Relaxed point defects in ZnSi2N2 (Pbca)

Each is one defect in a periodic cell, named by the atoms that it adds and removes. Nearby atoms may have rearranged, and its site needn't be the most stable one. Unless it was free, the lattice is the bulk crystal's, which may come from another functional.

One N vacancy (N31Si32Zn16), relaxed in r2SCAN:
79
Lattice="11.85 0 0 -11.85 -10.9322 0 -11.85 -16.3983 -9.6019" pbc="T T T"
N -14.464 -19.798 -9.551
Zn -5.934 -19.146 -9.578
N -3.301 -17.068 -9.551
N -14.495 -25.263 -9.55
N -15.149 -22.527 -9.549
Zn -11.84 -21.874 -9.46
Si -19.978 -25.155 -8.983
Si -8.185 -19.667 -8.978
Si -9.628 -16.932 -8.974
Si -9.579 -22.433 -8.788
Si -15.556 -22.389 -7.865
Si -14.081 -19.667 -7.857
Si -3.696 -16.935 -7.863
Si -2.272 -14.191 -7.862
N -8.614 -19.82 -7.292
N -9.2 -17.071 -7.292
N -8.535 -14.332 -7.292
Zn -0.031 -13.672 -7.275
Zn -17.769 -21.843 -7.212
Zn -11.864 -19.131 -7.216
Zn -5.916 -16.406 -7.208
N -14.485 -21.212 -7.149
N -15.144 -18.473 -7.148
N -2.636 -15.736 -7.149
N -3.333 -13.005 -7.148
Si -8.14 -21.343 -6.593
Si -9.65 -18.596 -6.57
Si -8.14 -15.885 -6.561
Si -9.66 -13.195 -6.62
Si -15.578 -18.615 -5.464
Si -2.253 -15.88 -5.454
Si -3.725 -13.139 -5.454
Si -2.255 -10.407 -5.456
Zn -17.809 -19.265 -4.912
N -9.242 -18.471 -4.887
N -8.558 -15.749 -4.88
N -9.255 -13.015 -4.937
N 3.186 -10.291 -4.935
N -15.187 -17.065 -4.751
Zn -11.865 -16.381 -4.813
Zn -5.957 -13.64 -4.82
Zn -0.058 -10.952 -4.78
N -2.667 -14.337 -4.745
N -3.316 -11.6 -4.744
N -2.648 -8.862 -4.747
Si -9.638 -16.931 -4.161
Si -8.172 -14.202 -4.174
Si -9.682 -11.493 -4.183
Si 3.648 -8.756 -4.19
Si -2.244 -14.195 -3.062
Si -3.714 -11.464 -3.054
Si -2.236 -8.733 -3.062
Si -3.702 -5.992 -3.051
N -8.589 -14.35 -2.484
N -9.231 -11.618 -2.509
N 3.247 -8.873 -2.494
N 2.613 -6.143 -2.474
Zn -11.872 -13.638 -2.445
Zn -5.943 -10.914 -2.442
Zn -0.019 -8.199 -2.365
Zn 5.917 -5.477 -2.378
N -3.325 -13.016 -2.345
N -2.636 -10.279 -2.349
N -3.297 -7.539 -2.349
N -2.599 -4.818 -2.344
Si -9.648 -13.148 -1.777
Si -8.174 -10.416 -1.794
Si 2.216 -7.666 -1.73
Si 3.668 -4.962 -1.745
Si -2.237 -10.409 -0.661
Si -3.704 -7.669 -0.667
Si 8.146 -2.219 -0.651
Si -2.214 -4.947 -0.65
N -8.559 -10.288 -0.099
N 2.597 -2.082 -0.088
Zn -0.007 -10.923 -0.002
Zn -5.915 -8.204 -0.014
N 2.665 -7.532 -0.038
N 3.262 -4.828 -0.047
